Relaxed structures: Fm-3m YN(100) on P4/mmm K2PtCl4(201)

6 cells of YN(100) on 1 of K2PtCl4(201), with [011] along [010]; the film is strained by +3.1% and +0.9% in the plane and −0.7% along its normal. The learned potential PET-MAD placed the film on the substrate, for up to three pairs of terminations. DFT then relaxed up to 6 Å on each side of the interface, with the rest of the substrate held and the rest of the film rigid, and the same atoms of each slab alone.

The interface (28 Cl, 14 K, 60 N, 7 Pt and 60 Y atoms), relaxed in r2SCAN+rVV10:
169
Lattice="6.9727 0 0 0 10.6859 0 0 0 56" pbc="T T F"
Cl 1.605 6.821 6.561
Cl 5.354 6.829 6.553
K 3.475 9.149 6.557
Pt 6.966 7.907 7.79
Cl 1.644 9.004 9.014
Cl 5.318 9.01 9.014
K 3.485 6.173 9.08
Cl 1.653 3.598 9.237
Cl 5.32 3.599 9.235
K 0.002 1.024 9.359
Pt 0 4.665 10.468
Cl 1.641 5.766 11.69
Cl 5.33 5.767 11.693
K 3.484 3.175 11.816
K 0.001 8.47 11.795
Cl 1.654 0.513 11.911
Cl 5.318 0.518 11.908
Pt 0 1.586 13.132
Cl 1.636 2.654 14.372
Cl 5.336 2.654 14.372
K 3.486 0.052 14.453
K 0 5.395 14.453
Cl 1.636 8.136 14.534
Cl 5.336 8.136 14.534
Pt 0 9.204 15.774
Cl 1.636 10.272 17.014
Cl 5.336 10.272 17.014
K 0 2.327 17.095
K 3.486 7.67 17.095
Cl 1.636 5.068 17.176
Cl 5.336 5.068 17.176
Pt 0 6.136 18.416
Cl 1.642 7.207 19.64
Cl 5.329 7.205 19.639
K 3.483 4.606 19.727
Cl 1.62 2.036 19.844
Cl 5.341 2.035 19.843
K 6.969 9.956 19.767
Pt 6.966 3.118 21.08
K 3.478 1.343 22.349
Cl 1.651 4.182 22.311
Cl 5.307 4.182 22.309
K 6.967 6.871 22.281
Cl 1.627 9.487 22.431
Cl 5.328 9.486 22.428
Pt 6.962 10.576 23.642
Cl 1.678 0.958 24.825
Cl 5.272 0.956 24.824
K 6.961 3.408 24.798
Y 1.738 1.317 27.717
Y 5.205 1.317 27.717
N 6.955 3.152 27.733
N 3.469 3.121 27.798
Y 1.741 4.926 27.807
Y 5.2 4.926 27.807
N 3.469 6.683 27.813
N 6.956 6.674 27.792
Y 1.727 8.488 27.764
Y 5.214 8.488 27.764
N 3.47 10.233 27.835
N 6.956 10.217 27.835
N 1.723 1.353 30.108
N 5.218 1.353 30.108
Y 3.47 3.106 30.12
Y 6.957 3.108 30.108
N 1.725 4.908 30.105
N 5.216 4.908 30.105
Y 3.47 6.707 30.133
Y 6.957 6.702 30.128
N 1.728 8.462 30.109
N 5.213 8.462 30.109
Y 3.471 10.258 30.126
Y 6.957 10.263 30.123
Y 1.727 1.346 32.546
Y 5.213 1.346 32.546
N 3.47 3.127 32.546
N 6.957 3.127 32.546
Y 1.727 4.908 32.546
Y 5.213 4.908 32.546
N 3.47 6.689 32.546
N 6.957 6.689 32.546
Y 1.727 8.47 32.546
Y 5.213 8.47 32.546
N 3.47 10.251 32.546
N 6.957 10.251 32.546
N 1.727 1.346 34.973
N 5.213 1.346 34.973
Y 3.47 3.127 34.973
Y 6.957 3.127 34.973
N 1.727 4.908 34.973
N 5.213 4.908 34.973
Y 3.47 6.689 34.973
Y 6.957 6.689 34.973
N 1.727 8.47 34.973
N 5.213 8.47 34.973
Y 3.47 10.251 34.973
Y 6.957 10.251 34.973
Y 1.727 1.346 37.4
Y 5.213 1.346 37.4
N 3.47 3.127 37.4
N 6.957 3.127 37.4
Y 1.727 4.908 37.4
Y 5.213 4.908 37.4
N 3.47 6.689 37.4
N 6.957 6.689 37.4
Y 1.727 8.47 37.4
Y 5.213 8.47 37.4
N 3.47 10.251 37.4
N 6.957 10.251 37.4
N 1.727 1.346 39.827
N 5.213 1.346 39.827
Y 3.47 3.127 39.827
Y 6.957 3.127 39.827
N 1.727 4.908 39.827
N 5.213 4.908 39.827
Y 3.47 6.689 39.827
Y 6.957 6.689 39.827
N 1.727 8.47 39.827
N 5.213 8.47 39.827
Y 3.47 10.251 39.827
Y 6.957 10.251 39.827
Y 1.727 1.346 42.254
Y 5.213 1.346 42.254
N 3.47 3.127 42.254
N 6.957 3.127 42.254
Y 1.727 4.908 42.254
Y 5.213 4.908 42.254
N 3.47 6.689 42.254
N 6.957 6.689 42.254
Y 1.727 8.47 42.254
Y 5.213 8.47 42.254
N 3.47 10.251 42.254
N 6.957 10.251 42.254
N 1.727 1.346 44.681
N 5.213 1.346 44.681
Y 3.47 3.127 44.681
Y 6.957 3.127 44.681
N 1.727 4.908 44.681
N 5.213 4.908 44.681
Y 3.47 6.689 44.681
Y 6.957 6.689 44.681
N 1.727 8.47 44.681
N 5.213 8.47 44.681
Y 3.47 10.251 44.681
Y 6.957 10.251 44.681
Y 1.732 1.347 47.113
Y 5.218 1.347 47.113
N 3.464 3.126 47.13
N 6.95 3.126 47.13
Y 1.732 4.909 47.113
Y 5.218 4.909 47.113
N 3.464 6.688 47.13
N 6.95 6.688 47.13
Y 1.732 8.471 47.113
Y 5.218 8.471 47.113
N 3.464 10.249 47.13
N 6.95 10.249 47.13
N 1.721 1.342 49.436
N 5.207 1.342 49.436
N 1.721 4.904 49.436
N 5.207 4.904 49.436
N 1.721 8.466 49.436
N 5.207 8.466 49.436
Y 3.471 3.125 49.463
Y 6.957 3.125 49.463
Y 3.471 6.687 49.463
Y 6.957 6.687 49.463
Y 3.471 10.249 49.463
Y 6.957 10.249 49.463

The slab of P4/mmm K2PtCl4(201) alone (28 Cl, 14 K and 7 Pt atoms), relaxed in r2SCAN+rVV10:
49
Lattice="6.9727 0 0 0 10.6859 0 0 0 32" pbc="T T F"
Cl 1.605 6.821 6.776
Cl 5.354 6.829 6.768
K 3.475 9.149 6.772
Pt 6.966 7.907 8.004
Cl 1.644 9.004 9.228
Cl 5.318 9.01 9.228
K 3.485 6.173 9.295
Cl 1.653 3.598 9.451
Cl 5.32 3.599 9.45
K 0.002 1.024 9.573
Pt 0 4.665 10.682
Cl 1.641 5.766 11.905
Cl 5.33 5.767 11.908
K 3.484 3.175 12.031
K 0.001 8.47 12.009
Cl 1.654 0.513 12.126
Cl 5.318 0.518 12.123
Pt 0 1.586 13.347
Cl 1.636 2.654 14.587
Cl 5.336 2.654 14.587
K 3.486 0.052 14.668
K 0 5.395 14.668
Cl 1.636 8.136 14.748
Cl 5.336 8.136 14.748
Pt 0 9.204 15.989
Cl 1.636 10.272 17.228
Cl 5.336 10.272 17.228
K 0 2.327 17.309
K 3.486 7.67 17.309
Cl 1.636 5.068 17.39
Cl 5.336 5.068 17.39
Pt 0 6.136 18.63
Cl 1.645 7.207 19.845
Cl 5.327 7.207 19.845
K 3.487 4.607 19.99
K 6.971 9.976 19.993
Cl 1.623 2.061 20.127
Cl 5.35 2.061 20.13
Pt 0.001 3.123 21.38
K 6.971 6.879 22.452
Cl 1.656 4.171 22.634
Cl 5.322 4.17 22.637
Cl 1.634 9.481 22.612
Cl 5.335 9.483 22.613
K 3.486 1.278 22.742
Pt 6.972 10.498 23.9
K 0.009 3.17 25.061
Cl 1.655 0.746 25.215
Cl 5.32 0.754 25.214

The strained slab of Fm-3m YN(100) alone (60 N and 60 Y atoms), relaxed in r2SCAN+rVV10:
120
Lattice="6.9727 0 0 0 10.6859 0 0 0 35.84" pbc="T T F"
Y 1.728 1.368 7.076
Y 5.214 1.368 7.076
N 3.466 3.146 7.114
N 6.953 3.145 7.114
Y 1.729 4.93 7.076
Y 5.215 4.929 7.076
N 3.466 6.708 7.114
N 6.952 6.707 7.114
Y 1.728 8.491 7.076
Y 5.215 8.492 7.076
N 3.466 10.27 7.114
N 6.952 10.269 7.114
N 1.726 1.367 9.411
N 5.212 1.367 9.411
Y 3.472 3.148 9.43
Y 6.958 3.147 9.43
N 1.726 4.929 9.411
N 5.212 4.929 9.411
Y 3.472 6.71 9.43
Y 6.958 6.709 9.43
N 1.726 8.491 9.411
N 5.212 8.491 9.411
Y 3.472 10.272 9.43
Y 6.958 10.271 9.43
Y 1.728 1.367 11.854
Y 5.214 1.367 11.854
N 3.471 3.148 11.854
N 6.957 3.148 11.854
Y 1.728 4.929 11.854
Y 5.214 4.929 11.854
N 3.471 6.71 11.854
N 6.957 6.71 11.854
Y 1.728 8.491 11.854
Y 5.214 8.491 11.854
N 3.471 10.272 11.854
N 6.957 10.272 11.854
N 1.728 1.367 14.281
N 5.214 1.367 14.281
Y 3.471 3.148 14.281
Y 6.957 3.148 14.281
N 1.728 4.929 14.281
N 5.214 4.929 14.281
Y 3.471 6.71 14.281
Y 6.957 6.71 14.281
N 1.728 8.491 14.281
N 5.214 8.491 14.281
Y 3.471 10.272 14.281
Y 6.957 10.272 14.281
Y 1.728 1.367 16.708
Y 5.214 1.367 16.708
N 3.471 3.148 16.708
N 6.957 3.148 16.708
Y 1.728 4.929 16.708
Y 5.214 4.929 16.708
N 3.471 6.71 16.708
N 6.957 6.71 16.708
Y 1.728 8.491 16.708
Y 5.214 8.491 16.708
N 3.471 10.272 16.708
N 6.957 10.272 16.708
N 1.728 1.367 19.135
N 5.214 1.367 19.135
Y 3.471 3.148 19.135
Y 6.957 3.148 19.135
N 1.728 4.929 19.135
N 5.214 4.929 19.135
Y 3.471 6.71 19.135
Y 6.957 6.71 19.135
N 1.728 8.491 19.135
N 5.214 8.491 19.135
Y 3.471 10.272 19.135
Y 6.957 10.272 19.135
Y 1.728 1.367 21.562
Y 5.214 1.367 21.562
N 3.471 3.148 21.562
N 6.957 3.148 21.562
Y 1.728 4.929 21.562
Y 5.214 4.929 21.562
N 3.471 6.71 21.562
N 6.957 6.71 21.562
Y 1.728 8.491 21.562
Y 5.214 8.491 21.562
N 3.471 10.272 21.562
N 6.957 10.272 21.562
N 1.728 1.367 23.989
N 5.214 1.367 23.989
Y 3.471 3.148 23.989
Y 6.957 3.148 23.989
N 1.728 4.929 23.989
N 5.214 4.929 23.989
Y 3.471 6.71 23.989
Y 6.957 6.71 23.989
N 1.728 8.491 23.989
N 5.214 8.491 23.989
Y 3.471 10.272 23.989
Y 6.957 10.272 23.989
Y 1.732 1.368 26.421
Y 5.218 1.368 26.421
N 3.464 3.147 26.438
N 6.951 3.147 26.438
Y 1.732 4.93 26.421
Y 5.218 4.93 26.421
N 3.464 6.709 26.438
N 6.951 6.709 26.438
Y 1.732 8.492 26.421
Y 5.218 8.492 26.421
N 3.464 10.271 26.438
N 6.951 10.271 26.438
N 1.721 1.363 28.744
N 5.207 1.363 28.744
N 1.721 4.925 28.744
N 5.207 4.925 28.744
N 1.721 8.487 28.744
N 5.207 8.487 28.744
Y 3.471 3.146 28.772
Y 6.957 3.146 28.772
Y 3.471 6.708 28.772
Y 6.957 6.708 28.772
Y 3.471 10.27 28.772
Y 6.957 10.27 28.772
